Relaxed surfaces of Ba5Ag6C32 (P2/m)

Miller indices refer to the conventional cell with roughly a = 8.6 Å, b = 4.9 Å, c = 15.9 Å, beta = 100.3°. A slab's termination, or an adsorbate's site, needn't be the most stable one. Unless it was free, the lattice is the bulk crystal's, which may come from another functional.

A (120) slab (30 Ag, 25 Ba and 160 C atoms), relaxed in r2SCAN+rVV10 with the first 82 atoms held:
215
Lattice="15.8331 0 0 3.0265 17.5312 0 0 0 28.4022" pbc="T T F"
C 14.042 4.839 11.945
C 15.555 13.605 11.948
C 14.534 8.564 12.14
Ba 8.177 17.307 12.146
C 16.135 17.316 12.143
C 3.052 3.977 12.198
C 4.565 12.743 12.201
Ag 11.328 16.77 12.304
C 3.814 7.655 12.406
C 5.243 16.438 12.401
C 14.406 7.199 12.54
C 15.88 15.97 12.539
Ag 8.329 6.863 12.639
C 13.431 2.173 12.728
C 14.944 10.939 12.73
C 3.443 6.333 12.795
Ba 11.491 6.331 12.795
C 4.996 15.09 12.797
C 2.66 1.273 12.992
C 4.174 10.039 12.995
C 13.173 0.813 13.127
C 14.686 9.58 13.13
Ag 10.186 14.192 13.061
Ba 5.855 4.522 13.326
C 13.903 4.52 13.327
C 15.377 13.294 13.324
C 3.916 8.68 13.394
C 5.429 17.445 13.391
Ag 9.017 3.99 13.482
C 2.94 3.654 13.581
C 4.493 12.414 13.583
C 13.532 3.197 13.715
C 15.13 11.946 13.72
Ag 9.045 11.614 13.818
C 14.294 6.876 13.924
C 15.808 15.641 13.921
C 2.812 2.289 13.982
C 4.238 11.068 13.978
Ba 12.196 11.077 13.975
Ag 7.917 1.392 14.245
Ba 15.833 1.392 14.245
C 3.305 6.014 14.176
C 4.818 14.779 14.174
C 14.042 5.535 14.317
C 15.555 14.3 14.314
C 13.021 0.494 14.509
Ba 6.664 9.237 14.516
C 14.622 9.247 14.513
C 3.052 4.673 14.57
C 4.565 13.438 14.567
Ag 9.814 8.7 14.673
C 3.73 8.368 14.771
C 5.328 17.117 14.776
C 14.367 7.9 14.908
C 15.919 16.661 14.91
Ag 9.842 16.324 15.009
C 13.431 2.869 15.1
C 14.944 11.634 15.097
C 3.482 7.021 15.166
C 4.956 15.794 15.164
Ba 13.005 15.793 15.165
C 2.66 1.97 15.364
Ag 8.673 6.122 15.43
C 4.174 10.734 15.361
C 13.173 1.51 15.499
C 14.686 10.275 15.496
C 13.864 5.224 15.694
Ba 7.368 13.983 15.696
C 15.417 13.981 15.696
C 2.402 0.61 15.763
C 3.916 9.375 15.761
Ag 10.531 13.452 15.852
C 2.979 4.344 15.952
C 4.453 13.115 15.951
C 13.617 3.876 16.09
C 15.045 12.659 16.085
Ag 7.532 3.544 16.187
C 2.725 2.998 16.348
Ba 10.683 3.008 16.345
C 14.294 7.571 16.29
C 15.808 16.337 16.293
C 4.325 11.751 16.351
Ba 11.557 3.188 6.983
Ba 13.352 15.646 7.942
C 12.684 0.911 8.042
Ba 5.734 3.134 8.132
Ag 9.011 5.303 8.209
Ba 12.84 8.178 8.242
C 15.566 17.131 8.41
C 5.647 17.365 8.364
C 13.546 3.219 8.565
C 5.46 16.18 8.738
Ba 7.617 12.415 8.761
Ba 18.543 17.525 8.815
C 3.39 2.22 8.854
C 14.054 12.082 8.926
C 13.291 1.901 8.971
Ag 8.822 2.611 9.027
C 14.068 5.59 9.134
Ba 6.291 7.512 9.131
C 14.18 10.74 9.121
C 5.356 10.844 9.051
C 2.891 0.985 9.203
Ba 1.7 8.603 9.233
Ag 11.877 12.39 9.165
C 15.175 14.354 9.209
C 4.77 9.647 9.321
C 13.853 4.23 9.533
C 3.893 4.551 9.497
Ag 10.259 10.022 9.548
C 5.268 13.324 9.486
C 14.877 13.048 9.642
Ag 7.922 0.063 9.709
C 14.851 7.853 9.782
C 15.898 16.668 9.757
C 3.425 3.25 9.86
C 5.027 11.995 9.893
C 3.844 6.971 10.012
Ag 9.603 7.356 10.075
C 15.669 15.28 10.149
C 5.242 15.708 10.052
C 14.445 6.509 10.15
C 13.403 1.486 10.361
C 3.681 5.607 10.423
C 14.736 10.278 10.361
C 5.092 14.342 10.431
Ag 10.755 14.793 10.368
C 2.571 0.602 10.602
C 4.268 9.339 10.632
C 13.163 0.117 10.748
C 14.735 8.868 10.746
Ag 8.638 4.754 10.849
C 13.855 3.845 10.937
C 3.944 7.964 11.01
C 15.212 12.618 10.971
C 5.312 16.778 11.002
C 3.035 2.946 11.215
C 4.584 11.699 11.232
Ag 10.045 12.169 11.234
C 13.605 2.5 11.342
C 14.988 11.27 11.361
Ba 10.628 1.567 11.539
Ag 7.459 2.216 11.519
C 15.75 14.952 11.549
C 2.721 1.617 11.6
C 14.321 6.174 11.552
C 4.337 10.358 11.626
C 3.334 5.311 11.801
C 4.85 14.07 11.814
Ag 9.455 9.413 12.064
Ag 9.339 10.858 16.412
C 3.41 6.696 16.546
C 4.771 15.478 16.547
C 14.006 6.241 16.682
C 15.609 14.989 16.683
Ag 8.268 0.582 16.942
C 13.152 1.155 16.899
C 3.168 5.356 16.941
C 14.513 9.963 16.871
C 4.48 14.148 16.93
C 3.854 9.049 17.141
C 2.148 0.295 17.15
Ba 5.154 1.144 17.166
Ag 8.817 8.134 17.31
C 14.287 8.616 17.26
C 15.933 17.337 17.305
C 13.567 3.533 17.485
C 3.638 7.7 17.526
C 15.032 12.321 17.479
Ag 10.278 15.535 17.638
C 4.883 16.484 17.555
C 2.556 2.679 17.739
C 4.042 11.46 17.73
C 13.361 2.162 17.877
C 14.581 10.987 17.864
C 2.228 1.328 18.126
Ag 8.696 5.429 18.078
C 13.791 5.963 18.072
C 3.98 10.06 18.141
C 15.554 14.636 18.083
C 3.189 5.038 18.339
Ag 9.325 12.937 18.335
C 4.227 13.831 18.315
C 13.687 4.588 18.441
C 15.423 13.245 18.45
C 13.893 8.317 18.613
Ag 8.159 2.778 18.71
C 2.781 3.716 18.698
C 3.843 12.483 18.659
C 15.856 16.96 18.707
C 3.779 7.315 18.904
Ag 8.433 10.342 18.911
C 13.646 6.986 19.029
C 4.684 16.128 18.953
C 15.544 15.611 19.107
C 14.086 10.705 19.187
C 13.37 1.715 19.272
C 3.602 5.967 19.316
Ba 17.233 11.253 19.303
C 4.43 14.77 19.352
C 1.97 0.928 19.515
C 13.579 9.473 19.451
C 4.194 9.667 19.51
C 13.143 0.417 19.687
C 13.7 4.032 19.729
Ba 11.331 7.95 19.735
C 4.305 8.342 19.797
Ba 13.343 13.602 19.75
C 4.696 17.175 19.927
C 2.493 3.214 19.978
C 13.727 2.848 20.121
Ba 6.068 6.323 20.107
C 2.016 2.124 20.349
Ba 5.666 12.221 20.333
Ba 15.329 0.504 21.186

A (12-1) slab (30 Ag, 25 Ba and 160 C atoms), relaxed in r2SCAN+rVV10 with the first 86 atoms held:
215
Lattice="16.6071 0 0 -5.9093 16.7805 0 0 0 28.7153" pbc="T T F"
C 2.937 1.016 12.034
C -0.099 9.38 12.042
Ag 9.358 0.387 12.228
C 13.059 4.21 12.344
C 10.105 12.6 12.341
C 0.399 8.103 12.435
Ba 8.726 8.142 12.423
C -2.594 16.481 12.439
C 11.784 7.743 12.546
C 2.173 3.303 12.623
C -0.782 11.692 12.62
Ba 0.442 16.093 12.558
C 8.747 16.102 12.556
Ag 5.726 7.077 12.751
C 12.275 6.463 12.94
C 9.357 14.868 12.936
C 2.668 2.01 13.021
C -0.287 10.4 13.018
C 13.939 1.625 13.14
C 10.985 10.014 13.137
Ag 3.872 14.403 13.079
C 1.378 5.561 13.218
C -1.613 13.937 13.222
Ag 7.927 4.947 13.407
C 14.434 0.333 13.538
C 11.48 8.722 13.535
C 1.869 4.281 13.612
C -1.004 12.703 13.602
Ba 7.301 12.712 13.6
Ba 4.927 3.883 13.735
C 13.254 3.921 13.723
C 10.337 12.324 13.719
C 0.593 7.814 13.815
C -2.361 16.205 13.817
Ag 4.294 11.638 13.931
C 13.752 2.645 14.116
C 10.715 11.008 14.124
C 1.083 6.54 14.207
C -1.871 14.932 14.21
Ag 8.304 2.181 14.259
C 12.569 6.21 14.309
Ba -2.955 10.571 14.259
C 9.615 14.601 14.311
C 2.856 1.717 14.402
C -0.017 10.133 14.394
Ag 6.404 9.504 14.588
C 13.059 4.936 14.701
C 10.105 13.327 14.704
C 3.353 0.44 14.795
Ba 11.68 0.478 14.783
C 0.361 8.818 14.799
C 14.738 0.08 14.906
Ba 3.396 8.43 14.919
C 11.702 8.439 14.916
C 2.173 4.029 14.98
C -0.782 12.42 14.983
Ag 2.771 16.194 15.111
C 12.311 7.205 15.296
C 9.32 15.581 15.3
C 2.668 2.737 15.379
Ag 6.826 6.739 15.439
C -0.287 11.128 15.381
C 13.939 2.351 15.497
C 10.985 10.742 15.5
C 1.341 6.274 15.583
C -1.577 14.678 15.578
Ag 4.972 14.064 15.767
C 14.434 1.059 15.895
C 11.48 9.45 15.898
C 1.951 5.04 15.963
Ba 10.256 5.049 15.96
C -1.086 13.399 15.972
C 13.292 4.661 16.079
Ba 1.972 13 16.095
C 10.299 13.039 16.083
C 3.548 0.151 16.175
C 0.593 8.542 16.177
Ag 7.249 3.974 16.291
C 13.67 3.345 16.485
C 10.797 11.762 16.476
Ba 0 2.908 16.619
C 1.083 7.268 16.57
Ag 5.349 11.298 16.619
C -1.871 15.658 16.567
C 12.569 6.938 16.672
C 9.615 15.327 16.669
Ba 12.245 11.158 7.415
C -1.727 9.875 8.204
C 11.08 8.555 8.514
C -1.015 8.881 8.504
Ba 7.38 11.274 8.544
C -2.433 12.245 8.687
Ag 3.964 12.8 8.71
C 11.421 7.426 8.936
Ba 16.338 0.716 9.027
Ba 9.997 3.437 8.982
C 10.009 10.797 9.005
C -1.774 11.083 9.022
C 0.456 6.258 9.212
C 12.48 2.179 9.251
C -3.301 14.459 9.324
C 10.628 9.614 9.391
Ba 6.003 15.705 9.358
C 13.279 1.121 9.505
Ag 4.379 10.152 9.549
C 0.942 5.141 9.57
C -2.517 13.305 9.625
C 12.174 4.641 9.653
C -0.416 8.556 9.731
C 9.102 12.99 9.66
Ag 8.131 0.58 9.836
C 2.153 0.045 9.856
C 9.813 11.809 10.014
C 12.647 3.38 10.063
Ba 3.34 6.815 10.063
C 0.207 7.342 10.079
Ag 6.338 8.089 10.127
C 11.761 6.984 10.216
C 8.542 15.332 10.194
C -3.157 15.583 10.186
C 1.713 2.399 10.339
C -1.167 10.847 10.331
Ag 2.995 14.768 10.509
C 12.185 5.679 10.592
C 9.081 14.062 10.59
C 2.336 1.168 10.711
C -0.559 9.606 10.693
C 13.826 0.874 10.801
C 11.019 9.305 10.768
C 1.273 4.753 10.882
Ag 6.854 5.353 10.878
C -1.882 13.135 10.91
C 1.781 3.469 11.247
C 11.558 8.036 11.157
Ba 1.876 11.62 11.175
Ag 4.989 12.581 11.231
C 8.448 16.344 11.166
C -1.265 11.906 11.279
C 13.174 3.168 11.387
C 10.249 11.57 11.369
C 0.575 7.083 11.452
C -2.527 15.427 11.484
Ag 7.701 2.723 11.621
C 13.641 1.884 11.784
C 1.075 5.802 11.839
C 10.777 10.31 11.753
C 9.578 13.863 11.944
C -1.99 14.178 11.873
C 12.536 5.467 11.96
Ag 5.401 9.87 12.055
Ag 9.233 1.829 16.74
C 3.009 2.496 16.739
C -0.073 10.84 16.758
C 3.423 1.193 17.142
C 13.044 5.663 17.057
C 0.455 9.579 17.144
C 10.093 14.054 17.063
C 14.55 0.738 17.284
C 2.36 4.851 17.341
C 11.894 9.224 17.256
C -0.833 13.118 17.349
Ag 5.825 8.572 17.372
Ba 8.826 9.596 17.502
Ag 3.936 15.933 17.558
C 2.899 3.542 17.714
C 12.384 7.949 17.663
C -0.301 11.853 17.74
C 9.215 16.268 17.662
C 11.214 11.536 17.831
C 13.755 3.046 17.899
Ag 7.867 6.325 17.924
C 1.69 7.127 17.894
C -1.511 15.412 17.92
C 2.383 5.918 18.248
C 11.795 10.277 18.205
C 14.11 1.694 18.259
C -0.986 14.151 18.307
C 3.879 0.972 18.477
C 13.161 5.347 18.46
C 0.89 9.363 18.504
Ag 4.53 13.315 18.542
C 10.306 13.783 18.453
Ag 8.892 3.873 18.722
C 1.652 8.194 18.819
C 10.991 12.579 18.781
Ba 6.86 1.068 18.92
C 13.453 3.997 18.865
C -1.607 16.468 18.879
C 3.482 3.277 18.973
C 12.742 7.682 19.041
Ba 4.875 5.504 19.105
Ag 6.371 11.242 19.112
C 0.078 11.611 19.109
C 9.276 15.851 19.051
Ag 10.268 1.476 19.234
C 4.15 2.154 19.248
C 14.087 1.145 19.548
C 12.972 6.34 19.457
C 12.326 9.997 19.544
C 0.707 10.387 19.498
C 9.837 14.643 19.467
C -0.59 13.887 19.675
Ba 3.413 9.886 19.775
C 8.485 16.734 19.892
C 12.83 8.78 19.961
C 11.561 12.205 20.006
C -0.205 12.611 20.107
C -0.92 16.252 20.105
Ag 4.4 15.667 20.193
C 12.272 11.231 20.333
Ba 7.475 14.191 20.537
C -0.369 15.106 20.461
Ba 11.889 4.368 20.849
Ba -1.641 10.162 20.947
Ba 1.847 13.737 21.2

A (120) slab (30 Ag, 25 Ba and 160 C atoms), relaxed in r2SCAN+rVV10 with the first 81 atoms held:
215
Lattice="15.8331 0 0 3.0265 17.5312 0 0 0 27.55" pbc="T T F"
C 13.617 2.485 11.588
C 15.045 11.267 11.583
Ag 7.532 2.153 11.686
C 2.725 1.606 11.846
Ba 10.683 1.616 11.843
C 14.294 6.179 11.789
C 15.808 14.946 11.792
C 4.325 10.359 11.85
C 3.305 5.318 12.042
C 4.818 14.084 12.045
Ag 9.43 9.461 12.114
Ba 17.346 9.461 12.114
C 14.042 4.839 12.183
C 15.555 13.605 12.185
C 3.052 3.977 12.436
C 14.534 8.564 12.377
C 4.565 12.743 12.439
Ba 8.177 17.307 12.384
C 16.135 17.316 12.381
Ag 11.328 16.77 12.541
C 3.814 7.655 12.644
C 5.243 16.438 12.639
C 14.406 7.199 12.778
C 15.88 15.97 12.776
Ag 8.329 6.863 12.877
C 13.431 2.173 12.966
C 3.443 6.333 13.032
Ba 11.491 6.331 13.033
C 14.944 10.939 12.968
C 4.996 15.09 13.035
C 2.66 1.273 13.23
C 4.174 10.039 13.232
Ag 10.186 14.192 13.298
C 13.173 0.813 13.365
C 14.686 9.58 13.367
Ba 5.855 4.522 13.564
C 13.903 4.52 13.565
C 3.916 8.68 13.631
C 15.377 13.294 13.562
C 5.429 17.445 13.629
Ag 9.017 3.99 13.72
C 2.94 3.654 13.819
C 4.493 12.414 13.82
C 13.532 3.197 13.953
C 15.13 11.946 13.958
Ag 9.045 11.614 14.055
C 2.812 2.289 14.22
C 14.294 6.876 14.161
C 4.238 11.068 14.216
Ba 12.196 11.077 14.213
C 15.808 15.641 14.158
C 3.305 6.014 14.414
C 4.818 14.779 14.411
Ag 7.917 1.392 14.483
Ba 15.833 1.392 14.483
C 14.042 5.535 14.555
C 15.555 14.3 14.552
C 13.021 0.494 14.747
C 3.052 4.673 14.808
Ba 6.664 9.237 14.753
C 14.622 9.247 14.751
C 4.565 13.438 14.805
Ag 9.814 8.7 14.911
C 3.73 8.368 15.009
C 5.328 17.117 15.013
C 14.367 7.9 15.146
C 15.919 16.661 15.147
Ag 9.842 16.324 15.246
C 13.431 2.869 15.338
C 14.944 11.634 15.335
C 3.482 7.021 15.404
C 4.956 15.794 15.402
Ba 13.005 15.793 15.402
C 2.66 1.97 15.602
C 4.174 10.734 15.599
C 13.173 1.51 15.737
Ag 8.673 6.122 15.668
C 14.686 10.275 15.734
C 13.864 5.224 15.932
Ba 7.368 13.983 15.934
C 15.417 13.981 15.934
Ba 12.71 4.539 6.939
Ba 18.691 16.964 7.161
Ba 13.793 13.854 7.378
Ba 11.832 8.592 7.598
Ba 7.351 7.389 7.83
C 4.821 15.068 8.02
C 15.922 15.34 8.145
C 13.443 0.561 8.205
Ba 5.566 2.389 8.217
C 13.839 6.674 8.2
C 5.098 5.986 8.322
C 14.267 9.443 8.266
C 4.823 13.852 8.377
C 5.296 17.518 8.441
C 4.506 4.825 8.553
Ag 9.892 5.215 8.646
C 14.296 8.066 8.729
C 5.164 8.496 8.692
Ba 7.338 12.405 8.745
C 16.153 16.757 8.702
C 13.728 3.098 8.769
C 14.958 11.938 8.76
Ag 10.795 12.507 8.935
C 5.128 16.206 8.87
C 3.116 2.242 9.067
C 4.769 7.202 9.066
C 13.555 1.696 9.167
Ag 8.816 2.682 9.217
C 14.722 10.542 9.168
C 5.089 10.957 9.154
C 13.984 5.725 9.326
C 15.743 14.451 9.325
C 2.632 0.952 9.442
C 4.863 9.599 9.544
Ag 9.605 10.045 9.483
C 13.832 4.169 9.697
C 15.378 12.942 9.692
C 4.79 13.357 9.702
C 3.794 4.538 9.753
Ag 7.902 0.04 9.917
C 3.264 3.221 10.069
C 14.552 7.865 10.1
C 4.753 11.969 10.076
C 16.098 16.622 10.108
C 4.14 6.911 10.336
Ag 9.578 7.364 10.344
C 5.141 15.769 10.269
C 14.345 6.524 10.455
C 15.878 15.289 10.469
C 13.481 1.455 10.592
C 14.835 10.253 10.582
Ag 10.604 14.816 10.584
C 3.739 5.59 10.704
C 4.91 14.416 10.662
C 2.549 0.597 10.845
C 4.372 9.309 10.876
C 13.244 0.118 11.02
C 14.659 8.905 11.014
Ag 8.696 4.741 11.097
C 13.829 3.855 11.151
C 15.36 12.623 11.152
C 5.317 16.779 11.249
C 4.072 7.971 11.269
C 2.995 2.943 11.453
C 4.514 11.704 11.464
Ag 9.82 12.175 11.458
C 2.379 0.632 15.995
C 3.884 9.396 15.991
Ag 10.577 13.375 15.975
Ag 7.468 3.534 16.229
C 2.925 4.344 16.195
C 4.436 13.107 16.19
C 13.638 3.854 16.379
C 15.108 12.622 16.355
C 14.255 7.575 16.508
C 15.824 16.321 16.519
C 2.631 3.013 16.579
C 4.246 11.758 16.582
Ag 9.073 10.83 16.659
C 3.32 6.7 16.791
C 4.76 15.478 16.788
Ba 10.698 2.885 16.863
C 14.007 6.247 16.925
C 15.595 14.986 16.949
Ag 7.958 0.631 17.148
C 13.147 1.166 17.064
C 14.599 9.938 17.05
C 3.014 5.361 17.187
C 4.512 14.13 17.186
C 2.002 0.379 17.361
C 14.393 8.61 17.433
C 3.777 9.1 17.386
C 15.948 17.361 17.443
Ag 8.656 8.158 17.58
C 3.503 7.754 17.747
C 4.84 16.549 17.737
C 15.045 12.306 17.815
Ag 10.179 15.479 17.828
Ba 4.817 1.123 17.855
C 13.55 3.547 17.854
C 2.281 2.711 17.955
C 4.056 11.429 17.974
C 13.321 2.008 18.213
Ba 5.87 5.858 18.244
C 14.736 10.8 18.175
C 1.896 1.384 18.337
Ag 9.092 5.421 18.298
C 13.891 6.025 18.347
C 3.865 10.079 18.394
C 15.526 14.737 18.39
Ag 9.544 12.836 18.509
C 2.779 4.957 18.596
C 4.363 13.728 18.6
C 13.627 4.621 18.797
C 14.296 8.509 18.837
C 15.257 13.329 18.797
C 15.987 17.223 18.849
Ag 7.878 2.917 18.85
C 2.359 3.693 18.987
C 4.139 12.411 19.015
C 4.652 16.085 19.045
C 3.326 7.287 19.066
Ag 9.75 10.135 19.221
C 13.957 7.17 19.309
C 15.757 15.872 19.308
C 13.288 1.122 19.379
C 3.047 6.115 19.38
C 14.526 9.962 19.374
C 4.464 14.904 19.367
Ba 6.32 10.744 19.482
Ba 17.345 11.321 19.593
Ba 12.896 12.19 19.789
Ba 15.727 2.529 19.921
Ba 11.882 5.978 20.354

A (012) slab (18 Ag, 15 Ba and 96 C atoms), relaxed in r2SCAN+rVV10 with the first 49 atoms held:
129
Lattice="8.5456 0 0 -2.8037 18.45 0 0 0 28.0379" pbc="T T F"
Ag 5.717 10 11.725
C -2.097 16.936 11.734
C 5.009 16.939 11.736
C 0.746 17.032 11.795
C 2.166 17.031 11.794
Ag 2.871 10.547 12.072
C 3.576 4.063 12.349
C 4.996 4.062 12.348
C 0.733 4.156 12.407
C 7.839 4.158 12.409
Ag 0.024 11.094 12.418
Ba 4.298 7.023 12.762
C -1.385 16.252 12.764
C 4.297 16.256 12.766
C 0.037 16.359 12.832
C 2.874 16.358 12.831
C 1.443 3.443 13.416
C 2.869 3.448 13.419
C 5.703 3.447 13.418
C 7.129 3.445 13.417
Ba 5.71 12.703 13.438
Ag 1.459 8.715 13.834
C -2.097 15.613 13.822
C 5.009 15.615 13.824
C 0.746 15.708 13.883
C 2.166 15.708 13.882
Ba 0 0 14.157
Ag -1.402 9.225 14.157
C 3.576 2.743 14.432
C 4.996 2.742 14.432
C 0.733 2.835 14.491
C 7.839 2.838 14.492
Ag 4.283 9.735 14.481
Ba 0.032 5.747 14.876
C -1.387 15.005 14.897
C 0.039 15.003 14.896
C 2.873 15.002 14.896
C 4.299 15.007 14.898
C 2.867 2.092 15.483
C 5.705 2.091 15.483
C 1.445 2.194 15.548
C 7.127 2.198 15.55
Ba 1.444 11.427 15.553
Ag 5.717 7.356 15.896
C -2.097 14.292 15.906
C 5.009 14.294 15.907
C 0.746 14.388 15.966
C 2.166 14.387 15.966
Ag 2.871 7.903 16.243
Ba -0.015 3.21 8.264
C -0.622 6.722 8.285
C 0.649 6.72 8.285
Ba 4.311 9.835 8.27
Ag 2.815 13.389 8.474
Ag 0.054 13.507 8.546
C 3.604 7.305 8.697
C 4.975 7.294 8.694
C 1.474 1.036 9.028
C 7.046 1.03 9.022
C 2.798 1.012 9.085
C 5.721 1.008 9.079
C 1.486 6.111 9.255
C 7.089 6.103 9.252
Ba 5.716 15.302 9.309
C 2.885 6.281 9.373
C 5.69 6.272 9.371
Ag 1.406 11.32 9.77
C 0.711 0.148 9.859
C 7.809 0.145 9.857
C 3.556 0.163 9.915
C 4.964 0.16 9.913
Ag -1.451 11.991 10.242
C -0.701 5.412 10.278
C 0.73 5.412 10.278
C 4.995 5.45 10.312
C 3.577 5.453 10.312
Ag 4.328 12.311 10.486
Ba 0.004 8.421 10.606
C -1.393 17.764 10.785
C 0.032 17.779 10.806
C 2.88 17.776 10.804
C 4.305 17.761 10.784
C 2.864 4.736 11.317
C 5.708 4.735 11.317
C 1.443 4.787 11.353
C 7.129 4.789 11.354
Ba 1.465 14.023 11.457
C 3.58 1.349 16.469
C 4.992 1.347 16.466
C 0.729 1.445 16.547
C 7.843 1.443 16.546
Ag 0.056 8.448 16.515
Ba 4.289 4.395 16.85
C -1.387 13.657 16.958
C 0.033 13.715 16.996
C 2.878 13.714 16.996
C 4.298 13.658 16.958
C 2.863 0.575 17.438
C 5.709 0.567 17.432
C 1.438 0.594 17.469
C 7.133 0.584 17.461
Ag 1.475 6.07 17.819
Ba 5.714 9.984 17.766
C 0.746 12.999 18
C 2.165 12.997 18
C 5.012 13.027 18.027
C 6.443 13.027 18.027
Ag 7.233 6.501 18.052
C 0.778 18.167 18.308
C 2.187 18.163 18.304
C -2.065 18.19 18.378
C 5.029 18.185 18.374
Ag 4.269 7.057 18.539
Ba -0.085 3.123 18.824
C 0.051 12.173 18.937
C 2.858 12.167 18.936
C -1.35 12.339 19.057
C 4.258 12.336 19.056
C 0.023 17.313 19.135
C 2.942 17.306 19.129
C -1.303 17.293 19.198
C 4.267 17.286 19.192
C 0.767 11.146 19.604
C 2.139 11.137 19.602
Ag 5.739 4.967 19.729
Ba 1.421 8.614 19.967
C 5.091 11.731 20.035
C 6.366 11.727 20.034
Ba 5.754 15.153 20.083

A (100) slab (24 Ag, 20 Ba and 128 C atoms), relaxed in r2SCAN+rVV10:
172
Lattice="9.8782 0 0 0 15.8331 0 0 0 32.6211" pbc="T T F"
Ba 0 14.074 7.508
Ag 0 6.976 8.742
Ba 2.433 10.076 8.788
Ba 7.446 10.076 8.788
C 1.218 0.186 8.906
C 8.66 0.186 8.906
C 3.676 0.288 8.871
C 6.202 0.288 8.871
C 4.939 0.658 9.386
C 0 0.63 9.502
C 2.452 0.649 9.456
C 7.427 0.649 9.456
C 1.236 12.358 9.524
C 8.642 12.358 9.524
C 3.708 12.233 9.631
C 6.17 12.233 9.631
Ag 2.45 6.945 10.082
Ag 7.428 6.945 10.082
C 2.473 12.737 10.141
C 4.939 12.741 10.13
C 7.405 12.737 10.141
C 0 12.762 10.117
C 4.939 1.454 10.629
Ba 4.939 4.645 10.564
C 0 1.458 10.68
C 2.462 1.468 10.654
C 7.417 1.468 10.654
Ag 4.939 7.976 11.007
Ag 0 8.504 10.981
C 3.702 1.837 11.241
C 6.176 1.837 11.241
C 1.234 1.842 11.266
C 8.644 1.842 11.266
C 0 13.556 11.335
C 4.939 13.609 11.304
C 2.471 13.508 11.369
C 7.407 13.508 11.369
Ba 0 5.25 11.612
C 1.236 13.831 11.992
C 8.642 13.831 11.992
C 3.705 13.856 11.98
C 6.173 13.856 11.98
Ag 2.484 8.458 12.374
Ag 7.394 8.458 12.374
C 1.239 2.555 12.503
C 3.703 2.588 12.47
C 6.175 2.588 12.47
C 8.639 2.555 12.503
Ba 4.939 11.147 12.602
Ba 0 11.223 12.908
C 0 2.856 13.144
C 2.471 2.947 13.084
C 4.939 2.946 13.088
C 7.407 2.947 13.084
C 1.236 14.248 13.359
C 8.642 14.248 13.359
C 3.704 14.254 13.354
C 6.174 14.254 13.354
Ag 0 8.111 13.765
Ag 4.939 8.197 13.831
C 2.47 14.383 14.047
C 4.939 14.382 14.05
C 7.408 14.383 14.047
C 0 14.383 14.052
C 2.472 3.523 14.403
C 7.406 3.523 14.403
C 0 3.579 14.385
C 4.939 3.624 14.359
Ag 2.504 9.766 14.859
Ag 7.375 9.766 14.859
C 3.704 3.815 15.045
C 6.174 3.815 15.045
C 1.24 3.808 15.051
C 8.638 3.808 15.051
Ba 2.479 6.614 15.434
Ba 7.4 6.614 15.434
C 4.939 14.548 15.47
C 0 14.56 15.469
C 2.468 14.661 15.451
C 7.41 14.661 15.451
Ag 0 9.485 16.248
C 1.235 14.718 16.16
C 3.702 14.709 16.159
C 6.176 14.709 16.159
C 8.643 14.718 16.16
Ba 4.939 1.507 16.27
Ba 0 1.52 16.351
Ag 4.939 9.375 16.373
C 3.704 4.141 16.461
C 6.175 4.141 16.461
C 1.237 4.151 16.462
C 8.641 4.151 16.462
C 2.471 4.199 17.17
C 7.408 4.199 17.17
C 0 4.312 17.151
C 4.939 4.299 17.152
Ba 2.46 12.245 17.187
Ba 7.418 12.245 17.187
C 1.235 15.044 17.576
C 8.643 15.044 17.576
C 3.699 15.052 17.57
C 6.179 15.052 17.57
Ag 2.435 9.094 17.762
Ag 7.443 9.094 17.762
C 2.467 15.337 18.218
C 4.939 15.281 18.236
C 7.412 15.337 18.218
C 0 15.236 18.262
C 0 4.477 18.571
C 2.469 4.477 18.574
C 4.939 4.477 18.569
C 7.409 4.477 18.574
Ag 0 10.662 18.79
Ag 4.939 10.749 18.856
C 1.235 4.606 19.267
C 3.703 4.611 19.263
C 6.175 4.611 19.263
C 8.643 4.606 19.267
C 0 0.08 19.533
C 2.468 0.08 19.537
C 7.41 0.08 19.537
C 4.939 0.17 19.477
Ba 4.939 7.636 19.713
Ba 0 7.713 20.019
C 3.7 0.472 20.118
C 6.178 0.472 20.118
C 1.236 0.438 20.151
C 8.642 0.438 20.151
Ag 2.455 10.402 20.247
Ag 7.423 10.402 20.247
C 1.234 5.003 20.641
C 3.703 5.029 20.629
C 6.175 5.029 20.629
C 8.644 5.003 20.641
Ba 4.939 13.61 21.009
C 0 5.251 21.317
C 4.939 5.304 21.286
C 2.468 5.352 21.253
C 7.411 5.352 21.253
C 1.237 1.189 21.38
C 3.705 1.185 21.355
C 6.173 1.185 21.355
C 8.641 1.189 21.38
Ag 4.939 10.356 21.64
Ag 0 10.883 21.614
C 4.939 1.568 21.941
C 0 1.572 21.992
C 2.478 1.559 21.968
C 7.401 1.559 21.968
Ba 0 14.214 22.057
C 0 6.119 22.491
C 2.466 6.122 22.48
C 4.939 6.098 22.504
C 7.412 6.122 22.48
Ag 2.489 11.915 22.539
Ag 7.389 11.915 22.539
C 1.231 6.627 22.99
C 8.647 6.627 22.99
C 4.939 2.396 23.119
C 3.703 6.501 23.097
C 6.176 6.501 23.097
C 0 2.369 23.236
C 2.488 2.377 23.165
C 7.391 2.377 23.165
C 1.263 2.739 23.75
C 8.615 2.739 23.75
C 3.721 2.841 23.715
C 6.157 2.841 23.715
Ba 2.506 8.783 23.833
Ba 7.372 8.783 23.833
Ag 4.939 11.883 23.879
Ba 4.939 4.785 25.113
